Relaxed surfaces of Ba2PrSbO6 (R-3)

Miller indices refer to the conventional cell with roughly a = 6.2 Å, c = 15.0 Å. A slab's termination, or an adsorbate's site, needn't be the most stable one. Unless it was free, the lattice is the bulk crystal's, which may come from another functional.

A (01-12) slab (4 Ba, 12 O, 2 Pr and 2 Sb atoms), relaxed in r2SCAN with the first 10 atoms held:
20
Lattice="6.0766 0 0 0 6.1153 0 0 0 22.654" pbc="T T F"
O 4.572 1.253 10.048
O 1.3 1.534 10.023
Sb 0.039 0 10.233
Pr 3.077 3.058 10.233
O 4.854 4.581 10.444
O 1.582 4.862 10.419
O 0.039 0.281 12.21
Ba 3.114 0 12.376
Ba 0.041 3.058 12.401
O 3.116 2.777 12.567
O 3.364 3.501 7.973
Ba 5.961 3.196 8.234
Ba 3.046 5.993 8.233
O 0.058 5.807 8.261
O 4.478 4.506 14.225
Sb 3.105 3.058 14.439
O 1.723 4.462 14.491
Pr 0.057 0.062 14.592
O 1.706 1.667 14.58
O 4.514 1.762 14.819

A (01-12) slab (4 Ba, 12 O, 2 Pr and 2 Sb atoms), relaxed in r2SCAN with the first 10 atoms held:
20
Lattice="6.0766 0 0 0 6.1153 0 0 0 22.654" pbc="T T F"
O 4.572 1.253 8.73
O 1.3 1.534 8.704
Sb 0.039 0 8.915
Pr 3.077 3.058 8.915
O 4.854 4.581 9.125
O 1.582 4.862 9.1
O 0.039 0.281 10.892
Ba 3.114 0 11.058
Ba 0.041 3.058 11.082
O 3.116 2.777 11.248
O 3.368 3.509 6.654
Ba 5.955 3.191 6.916
O 0.054 5.806 6.946
Ba 3.052 5.994 6.923
O 1.699 4.467 13.009
O 4.46 4.508 13.015
Sb 3.1 3.065 13.114
Pr 0.062 0.069 13.277
O 1.715 1.7 13.367
O 4.528 1.746 13.378

A (01-12) slab (4 Ba, 12 O, 2 Pr and 2 Sb atoms), relaxed in r2SCAN with the first 6 atoms held:
20
Lattice="6.0766 0 0 0 6.1153 0 0 0 22.654" pbc="T T F"
O 1.715 1.7 6.726
O 4.528 1.746 6.715
Pr 0.062 0.069 6.816
Sb 3.1 3.065 6.979
O 1.699 4.467 7.084
O 4.46 4.508 7.078
Ba 3.115 0.011 8.918
O 3.099 2.817 8.892
Ba 0.043 3.086 8.879
O 0.06 0.251 9.095
O 4.896 4.56 10.897
O 1.629 4.96 11.017
Sb 0.019 0.03 11.147
O 4.499 1.219 11.243
Pr 3.027 3.059 11.203
O 1.194 1.626 11.337
Ba 5.938 3.244 13.14
O 6.044 5.867 13.117
Ba 3.089 6.018 13.137
O 3.384 3.525 13.443

A (01-12) slab with H added as an adsorbate (4 Ba, 1 H, 12 O, 2 Pr and 2 Sb atoms, net moment 1 μB), relaxed in r2SCAN with the first 6 atoms held:
21
Lattice="6.0766 0 0 0 6.1153 0 0 0 22.654" pbc="T T F"
O 1.715 1.7 6.726
O 4.528 1.746 6.715
Pr 0.062 0.069 6.816
Sb 3.1 3.065 6.979
O 1.699 4.467 7.084
O 4.46 4.508 7.078
Ba 3.086 0.018 8.8
Ba 0.048 3.096 8.769
O 3.094 2.792 8.909
O 0.134 0.278 9.16
O 4.597 4.885 10.963
Pr 3.11 3.093 11.11
O 1.362 4.643 11.07
Sb 0.073 0.048 11.175
O 4.877 1.578 11.36
O 1.591 1.339 11.451
Ba 3.255 0.027 13.121
Ba 0.099 3.221 13.134
O 5.995 5.84 13.131
O 3.217 3.347 13.552
H 3.175 3.206 14.511

A (01-12) slab with H added as an adsorbate (4 Ba, 1 H, 12 O, 2 Pr and 2 Sb atoms, net moment 1 μB), relaxed in r2SCAN with the first 4 atoms held:
21
Lattice="6.0766 0 0 0 6.1153 0 0 0 22.654" pbc="T T F"
O 3.368 3.509 6.715
Ba 5.955 3.191 6.977
O 0.054 5.806 7.007
Ba 3.052 5.994 6.984
O 1.355 1.515 8.698
O 4.654 1.301 8.872
Sb 0.075 0.008 8.972
Pr 3.074 3.038 8.971
O 1.579 4.838 9.117
O 4.839 4.624 9.25
O 0.193 0.287 11.001
Ba 0.114 3.06 11.131
Ba 3.137 6.107 11.146
O 2.834 2.757 11.32
O 4.641 4.396 12.824
O 1.749 4.597 13.036
O 4.341 1.501 13.167
Sb 3.165 3.13 13.235
Pr 0.004 6.096 13.289
O 1.352 1.911 13.751
H 0.822 2.631 14.123

A (01-12) slab with H added as an adsorbate (4 Ba, 1 H, 12 O, 2 Pr and 2 Sb atoms, net moment 1 μB), relaxed in r2SCAN with the first 4 atoms held:
21
Lattice="6.0766 0 0 0 6.1153 0 0 0 22.654" pbc="T T F"
O 3.368 3.509 6.715
Ba 5.955 3.191 6.977
O 0.054 5.806 7.007
Ba 3.052 5.994 6.984
O 4.901 1.541 8.877
O 1.603 1.155 8.968
Pr 3.037 3.018 8.966
Sb 0.006 6.057 8.984
O 1.206 4.466 9.106
O 4.48 4.883 9.053
O 6.013 6.083 11.022
Ba 6.052 3.041 11.144
Ba 3.073 6.076 11.156
O 3.35 3.197 11.315
O 1.481 1.765 12.922
O 1.864 4.625 13.081
O 4.352 1.434 13.159
Sb 3.01 2.965 13.248
Pr 0.106 0.035 13.319
O 4.883 4.155 13.634
H 5.397 3.432 14.02

A (01-12) slab with H added as an adsorbate (4 Ba, 1 H, 12 O, 2 Pr and 2 Sb atoms, net moment 1 μB), relaxed in r2SCAN with the first 6 atoms held:
21
Lattice="6.0766 0 0 0 6.1153 0 0 0 22.654" pbc="T T F"
O 1.715 1.7 6.726
O 4.528 1.746 6.715
Pr 0.062 0.069 6.816
Sb 3.1 3.065 6.979
O 1.699 4.467 7.084
O 4.46 4.508 7.078
Ba 0.019 3.1 8.791
Ba 3.104 6.112 8.833
O 3.094 2.805 8.912
O 0.123 0.307 9.118
O 4.828 4.634 10.882
Sb 0.023 0.011 11.086
O 1.53 4.866 11.118
Pr 3.018 3.026 11.218
O 4.618 1.275 11.367
O 1.286 1.469 11.553
O 5.903 5.729 13.233
Ba 3.096 5.969 13.231
Ba 5.919 3.086 13.256
O 3.44 3.51 13.408
H 0.203 0.198 13.929

A (01-12) slab with H added as an adsorbate (4 Ba, 1 H, 12 O, 2 Pr and 2 Sb atoms, net moment 1 μB), relaxed in r2SCAN with the first 4 atoms held:
21
Lattice="6.0766 0 0 0 6.1153 0 0 0 22.654" pbc="T T F"
O 3.368 3.509 6.715
Ba 5.955 3.191 6.977
O 0.054 5.806 7.007
Ba 3.052 5.994 6.984
O 1.293 1.56 8.711
O 4.594 1.244 8.872
Sb 0.075 0.003 8.969
Pr 3.075 3.034 8.967
O 1.638 4.882 9.098
O 4.897 4.577 9.246
O 0.191 0.274 10.993
Ba 0.122 3.039 11.14
Ba 3.147 6.1 11.148
O 2.835 2.741 11.327
O 4.617 4.422 12.776
O 1.761 4.594 13.06
O 4.4 1.536 13.179
Sb 3.176 3.127 13.228
Pr 0.019 6.076 13.278
O 1.368 1.918 13.729
H 0.829 2.632 14.095

A (01-12) slab (4 Ba, 12 O, 2 Pr and 2 Sb atoms), relaxed in r2SCAN with the first 4 atoms held:
20
Lattice="6.0766 0 0 0 6.1153 0 0 0 22.654" pbc="T T F"
O 3.368 3.509 6.715
Ba 5.955 3.191 6.977
O 0.054 5.806 7.007
Ba 3.052 5.994 6.984
O 1.19 1.598 8.811
O 4.505 1.133 8.887
Pr 3.05 3.011 8.922
Sb 0.05 6.085 8.994
O 1.689 4.941 9.129
O 4.964 4.472 9.223
O 0.078 0.169 11.062
O 3.092 2.842 11.216
Ba 3.149 6.079 11.241
Ba 0.073 3.03 11.268
Sb 3.121 3.02 13.119
O 1.726 4.414 13.148
O 4.487 4.444 13.135
O 4.54 1.686 13.33
Pr 0.094 0.007 13.376
O 1.756 1.643 13.377
